Relaxed crystal structures

Ti2Al5Si (P-4m2), relaxed in r2SCAN:
{"group": "P-4m2", "cell": {"a": 3.787, "c": 8.435}, "sites": [["Si", "1a", 0, 0, 0], ["Al", "1b", 0.5, 0.5, 0], ["Al", "1c", 0.5, 0.5, 0.5], ["Al", "1d", 0, 0, 0.5], ["Ti", "2g", 0, 0.5, 0.2432], ["Al", "2g", 0, 0.5, 0.7457]]}

VMoAl3Si (C2), relaxed in r2SCAN:
{"group": "C2", "cell": {"a": 4.845, "b": 8.229, "c": 5.067, "beta": 119.88}, "sites": [["Mo", "2a", 0, 0, 0], ["Si", "2a", 0, 0.3287, 0], ["Al", "2a", 0, 0.6674, 0], ["V", "2b", 0, 0.7449, 0.5], ["Al", "2b", 0, 0.071, 0.5], ["Al", "2b", 0, 0.4116, 0.5]]}

TiMo2Al5Si (C2), relaxed in r2SCAN:
{"group": "C2", "cell": {"a": 4.783, "b": 8.477, "c": 6.728, "beta": 94.03}, "sites": [["Ti", "2a", 0, 0, 0], ["Si", "2a", 0, 0.3239, 0], ["Al", "2a", 0, 0.6661, 0], ["Mo", "4c", 0.2086, 0.1974, 0.316], ["Al", "4c", 0.2073, 0.5296, 0.344], ["Al", "4c", 0.2152, 0.8554, 0.3369]]}

TiRu2Al5Si (C2), relaxed in r2SCAN:
{"group": "C2", "cell": {"a": 4.708, "b": 8.285, "c": 6.577, "beta": 93.4}, "sites": [["Ti", "2a", 0, 0, 0], ["Si", "2a", 0, 0.3409, 0], ["Al", "2a", 0, 0.6596, 0], ["Ru", "4c", 0.2477, 0.2222, 0.3217], ["Al", "4c", 0.243, 0.551, 0.3458], ["Al", "4c", 0.2473, 0.8687, 0.3316]]}

Mn2Al3Si (C2), relaxed in r2SCAN:
{"group": "C2", "cell": {"a": 4.642, "b": 7.975, "c": 5.098, "beta": 122.21}, "sites": [["Mn", "2a", 0, 0, 0], ["Si", "2a", 0, 0.324, 0], ["Al", "2a", 0, 0.668, 0], ["Mn", "2b", 0, 0.7103, 0.5], ["Al", "2b", 0, 0.0363, 0.5], ["Al", "2b", 0, 0.3771, 0.5]]}

MoCrAl3Si (C2), relaxed in r2SCAN:
{"group": "C2", "cell": {"a": 4.805, "b": 8.161, "c": 5.027, "beta": 118.74}, "sites": [["Mo", "2a", 0, 0, 0], ["Si", "2a", 0, 0.33, 0], ["Al", "2a", 0, 0.6662, 0], ["Cr", "2b", 0, 0.7527, 0.5], ["Al", "2b", 0, 0.081, 0.5], ["Al", "2b", 0, 0.4204, 0.5]]}

TiNbAl5Si (P4/mmm), relaxed in r2SCAN:
{"group": "P4/mmm", "cell": {"a": 3.782, "c": 8.559}, "sites": [["Ti", "1a", 0, 0, 0], ["Si", "1c", 0.5, 0.5, 0], ["Nb", "1d", 0.5, 0.5, 0.5], ["Al", "1b", 0, 0, 0.5], ["Al", "4i", 0, 0.5, 0.2482]]}

MoCrAl3Si (P4mm), relaxed in r2SCAN:
{"group": "P4mm", "cell": {"a": 3.222, "c": 8.464}, "sites": [["Mo", "1a", 0, 0, 0], ["Si", "1b", 0.5, 0.5, 0.1428], ["Al", "1a", 0, 0, 0.3097], ["Cr", "1b", 0.5, 0.5, 0.4809], ["Al", "1a", 0, 0, 0.6552], ["Al", "1b", 0.5, 0.5, 0.8295]]}

MoCrAl3Si (P2/c), relaxed in r2SCAN:
{"group": "P2/c", "cell": {"a": 4.808, "b": 8.211, "c": 5.044, "beta": 119.52}, "sites": [["Cr", "2e", 0, 0.1339, 0.25], ["Al", "2e", 0, 0.4657, 0.25], ["Al", "2e", 0, 0.7958, 0.25], ["Mo", "2f", 0.5, 0.6305, 0.25], ["Al", "2f", 0.5, 0.9625, 0.25], ["Si", "2f", 0.5, 0.3028, 0.25]]}

MoCrAl3Si (Pc), relaxed in r2SCAN:
{"group": "Pc", "cell": {"a": 5.931, "b": 4.78, "c": 6.145, "beta": 94.2}, "sites": [["Cr", "2a", 0, 0.1307, 0.25], ["Mo", "2a", 0.4759, 0.3653, 0.2509], ["Si", "2a", 0.3313, 0.1344, 0.587], ["Al", "2a", 0.6533, 0.1278, 0.9166], ["Al", "2a", 0.8138, 0.3753, 0.5778], ["Al", "2a", 0.153, 0.3637, 0.9136]]}

VMoAl3Si (Pc), relaxed in r2SCAN:
{"group": "Pc", "cell": {"a": 6.106, "b": 4.828, "c": 5.988, "beta": 93.77}, "sites": [["V", "2a", 0, 0.1226, 0.25], ["Mo", "2a", 0.4731, 0.3736, 0.2499], ["Si", "2a", 0.3275, 0.1281, 0.5854], ["Al", "2a", 0.6492, 0.1179, 0.9172], ["Al", "2a", 0.8085, 0.3858, 0.5743], ["Al", "2a", 0.1522, 0.3752, 0.9144]]}

VMoAl3Si (Pc), relaxed in PBEsol:
{"group": "Pc", "cell": {"a": 6.024, "b": 4.83, "c": 5.936, "beta": 93.69}, "sites": [["V", "2a", 0, 0.1229, 0.25], ["Mo", "2a", 0.4681, 0.3723, 0.2485], ["Si", "2a", 0.3179, 0.1268, 0.5828], ["Al", "2a", 0.6525, 0.1169, 0.919], ["Al", "2a", 0.8078, 0.383, 0.5743], ["Al", "2a", 0.1464, 0.37, 0.9114]]}

VMo2CrAl6Si2 (P1), relaxed in r2SCAN:
{"group": "P1", "cell": {"a": 6.028, "b": 4.812, "c": 6.051, "alpha": 89.79, "beta": 93.94, "gamma": 90.31}, "sites": [["V", "1a", 0, 0.1267, 0.25], ["Cr", "1a", -0.0052, 0.8816, 0.7445], ["Mo", "1a", 0.4703, 0.3711, 0.2478], ["Mo", "1a", 0.4735, 0.6307, 0.749], ["Si", "1a", 0.3282, 0.1329, 0.5856], ["Si", "1a", 0.3231, 0.8697, 0.0835], ["Al", "1a", 0.6493, 0.1251, 0.9176], ["Al", "1a", 0.6465, 0.8801, 0.4117], ["Al", "1a", 0.8045, 0.3843, 0.5696], ["Al", "1a", 0.8115, 0.6218, 0.0766], ["Al", "1a", 0.1507, 0.3732, 0.9125], ["Al", "1a", 0.1504, 0.6324, 0.4129]]}

MoCrAl3Si (Pc), relaxed in PBEsol:
{"group": "Pc", "cell": {"a": 5.863, "b": 4.76, "c": 6, "beta": 93.9}, "sites": [["Cr", "2a", 0, 0.1276, 0.25], ["Mo", "2a", 0.4716, 0.3707, 0.2494], ["Si", "2a", 0.3139, 0.1292, 0.5833], ["Al", "2a", 0.6588, 0.1225, 0.9183], ["Al", "2a", 0.8174, 0.3726, 0.5764], ["Al", "2a", 0.144, 0.3602, 0.9124]]}
